Relaxed surfaces of Ag2PdO3 (C2/m)

Miller indices refer to the conventional cell with roughly a = 15.1 Å, b = 3.1 Å, c = 6.8 Å, beta = 91.8°. A slab's termination, or an adsorbate's site, needn't be the most stable one. Unless it was free, the lattice is the bulk crystal's, which may come from another functional.

A (201) slab (12 Ag, 18 O and 6 Pd atoms), relaxed in r2SCAN:
36
Lattice="3.0662 0 0 1.5331 10.2944 0 0 0 27.6207" pbc="T T F"
O 1.533 2.694 7.176
O 1.533 0.163 7.497
Pd 3.066 1.442 7.471
Ag 3.066 8.325 7.548
Ag 1.533 4.675 7.761
O 1.533 6.677 8.222
O 3.066 1.563 9.42
Ag 3.066 3.569 9.996
O 3.066 8.208 10.015
Pd 1.533 6.94 10.176
Ag 1.533 0.076 10.28
O 3.066 5.63 10.552
Ag 1.533 2.491 12.238
O 1.533 7.167 12.228
Pd 3.066 5.859 12.602
Ag 1.533 9.251 12.63
O 1.533 4.605 12.786
O 3.066 0.968 13.066
O 3.066 6.144 14.554
O 1.533 2.506 14.834
Pd 3.066 1.252 15.018
Ag 3.066 8.155 14.991
Ag 1.533 4.62 15.383
O 3.066 10.239 15.392
O 3.066 1.481 17.068
Ag 1.533 7.035 17.341
Pd 1.533 0.171 17.445
Ag 3.066 3.542 17.625
O 1.533 9.198 17.606
O 3.066 5.549 18.2
O 1.533 0.434 19.398
Ag 1.533 2.437 19.86
Pd 3.066 5.669 20.149
O 1.533 6.948 20.124
Ag 1.533 9.081 20.072
O 1.533 4.417 20.445

A (401) slab (16 Ag, 24 O and 8 Pd atoms), relaxed in r2SCAN:
48
Lattice="3.0662 0 0 1.5331 15.7141 0 0 0 29.6219" pbc="T T F"
Ag 1.533 12.562 7.439
O 3.066 11.29 8.552
Ag 3.066 9.247 8.741
O 3.066 7.195 8.775
Pd 1.533 6.127 9.486
O 1.533 13.371 9.671
O 3.066 4.938 9.946
Pd 3.066 12.25 10.271
Ag 3.066 2.911 10.581
O 1.533 11.135 11.067
Ag 1.533 8.996 11.209
O 1.533 6.908 11.281
O 1.533 1.581 11.732
Ag 3.066 15.242 11.935
O 3.066 13.13 12.138
Ag 3.066 5.771 12.581
O 3.066 3.616 12.941
Pd 1.533 12.008 12.923
Pd 1.533 2.464 13.493
O 3.066 10.875 13.499
Ag 3.066 8.694 13.676
O 3.066 1.339 14.254
Ag 1.533 14.939 14.486
O 1.533 12.888 14.691
O 1.533 7.496 14.931
Ag 1.533 5.444 15.136
O 1.533 3.33 15.368
Ag 3.066 11.69 15.946
Pd 3.066 2.206 16.129
O 3.066 9.509 16.123
O 1.533 1.054 16.681
Pd 1.533 8.376 16.699
Ag 3.066 14.612 17.04
O 3.066 7.254 17.483
Ag 3.066 5.141 17.687
O 3.066 3.089 17.89
O 1.533 13.476 18.341
Ag 1.533 11.387 18.413
O 1.533 9.248 18.555
Ag 1.533 1.759 19.041
Pd 3.066 8.134 19.351
O 3.066 15.445 19.676
O 1.533 7.012 19.951
Pd 1.533 14.256 20.136
O 3.066 13.188 20.847
Ag 3.066 11.137 20.881
O 3.066 9.094 21.069
Ag 1.533 7.822 22.183

A (101) slab (16 Ag, 24 O and 8 Pd atoms), relaxed in r2SCAN with the first 20 atoms held:
48
Lattice="3.0662 0 0 0 16.7242 0 0 0 27.8201" pbc="T T F"
Ag 1.533 13.349 11.463
O 0 7.198 12.036
Ag 0 0.107 12.155
Pd 1.533 8.455 12.214
O 0 9.822 12.226
O 0 1.933 13.235
Pd 1.533 3.3 13.246
Ag 0 11.648 13.305
O 0 4.557 13.424
Ag 1.533 15.13 13.997
O 1.533 8.166 14.162
O 0 13.42 14.351
Ag 0 6.456 14.515
O 1.533 0.305 15.088
Ag 1.533 9.939 15.208
Pd 0 1.562 15.266
O 1.533 2.929 15.278
O 1.533 11.764 16.287
Pd 0 13.131 16.299
Ag 1.533 4.755 16.357
Ag 0 8.436 7.658
Ag 1.533 12.219 8.103
O 0 10.494 8.263
O 1.533 14.229 8.82
Ag 1.533 6.668 9.132
Pd 0 15.464 9.144
O 1.533 0.023 9.194
O 1.533 8.856 10.192
Pd 0 10.198 10.217
Ag 1.533 1.765 10.291
O 1.533 11.454 10.426
Ag 0 5.277 11.027
O 0 15.05 11.055
O 1.533 3.564 11.286
O 1.533 14.381 16.48
Ag 0 8.072 17.078
O 0 1.285 17.22
Ag 1.533 16.283 17.448
O 1.533 6.45 17.576
O 0 10.055 17.913
Ag 0 3.066 18.227
Pd 1.533 11.302 18.236
O 0 12.63 18.305
O 0 4.756 19.386
Pd 1.533 6.032 19.491
O 0 7.239 19.908
O 1.533 10.79 20.125
Ag 0 9.344 20.316

A (310) slab (16 Ag, 24 O and 8 Pd atoms), relaxed in r2SCAN:
48
Lattice="6.7753 0 0 -0.2392 8.8274 0 0 0 23.8052" pbc="T T F"
O 6.274 2.736 7.203
O 4.077 6.152 7.402
O 5.323 0.094 7.457
Ag 4.647 3.968 7.744
Ag 3.599 1.074 7.996
Pd 0.154 1.164 7.971
Pd 5.639 7.106 8.038
Ag 2.361 7.039 8.082
Ag 1.334 4.196 8.201
O 1.883 2.115 8.348
O 0.607 8.09 8.599
O 6.432 5.381 8.727
O 6.41 1.169 9.889
O 4.212 4.495 10.033
O 5.228 7.295 10.043
Ag 4.556 2.245 10.464
Pd 5.836 5.424 10.619
Ag 2.509 5.472 10.607
Pd 0.135 8.315 10.588
Ag 3.474 8.297 10.609
Ag 1.622 2.684 10.668
O 1.992 0.466 11.107
O 0.752 6.462 11.218
O 6.542 3.705 11.316
O 6.291 8.4 12.489
O 5.305 5.642 12.587
O 4.305 2.811 12.698
Ag 4.675 0.592 13.137
Ag 2.584 3.807 13.196
Pd 5.923 3.789 13.217
Ag 3.548 6.632 13.198
Pd 0.222 6.68 13.186
Ag 1.741 1.032 13.342
O 0.83 4.809 13.762
O 1.846 7.61 13.772
O 6.662 2.108 13.916
O 6.401 6.723 15.078
O 5.45 4.014 15.206
O 4.414 1.162 15.457
Ag 4.724 7.909 15.605
Ag 3.696 5.065 15.723
Pd 6.142 2.113 15.834
Ag 2.698 2.203 15.81
Pd 0.418 4.999 15.767
Ag 1.41 8.137 16.061
O 0.974 3.183 16.349
O 1.98 5.952 16.404
O 0.023 0.541 16.602

A (310) slab (16 Ag, 24 O and 8 Pd atoms), relaxed in r2SCAN:
48
Lattice="6.7753 0 0 -0.2392 8.8274 0 0 0 23.8052" pbc="T T F"
O 6.223 2.745 7.261
O 5.316 0.092 7.437
O 4.057 6.137 7.395
Ag 4.681 4.06 7.7
Ag 3.59 1.062 7.998
Pd 0.135 1.154 7.98
Pd 5.649 7.104 8.007
Ag 2.356 7.036 8.096
Ag 1.355 4.195 8.217
O 1.868 2.104 8.341
O 0.599 8.089 8.6
O 6.443 5.387 8.728
O 6.384 1.165 9.889
O 4.217 4.49 10.028
O 5.211 7.294 10.082
Ag 4.549 2.246 10.478
Pd 5.836 5.426 10.616
Ag 2.511 5.469 10.613
Pd 0.118 8.312 10.59
Ag 3.465 8.289 10.632
Ag 1.622 2.68 10.667
O 1.983 0.467 11.092
O 0.75 6.467 11.221
O 6.543 3.699 11.308
O 6.29 8.405 12.497
O 5.308 5.637 12.585
O 4.314 2.81 12.713
Ag 4.675 0.597 13.138
Ag 2.592 3.815 13.173
Pd 5.94 3.793 13.215
Ag 3.547 6.635 13.192
Pd 0.221 6.678 13.189
Ag 1.748 1.031 13.327
O 0.846 4.811 13.723
O 1.84 7.614 13.777
O 6.688 2.112 13.916
O 6.39 6.717 15.077
O 5.459 4.015 15.206
O 4.428 1.173 15.464
Ag 4.702 7.91 15.588
Ag 3.701 5.068 15.71
Pd 6.162 2.123 15.825
Ag 2.707 2.215 15.807
Pd 0.409 5.001 15.798
Ag 1.377 8.044 16.105
O 0.981 3.185 16.368
O 2 5.967 16.41
O 0.074 0.532 16.544
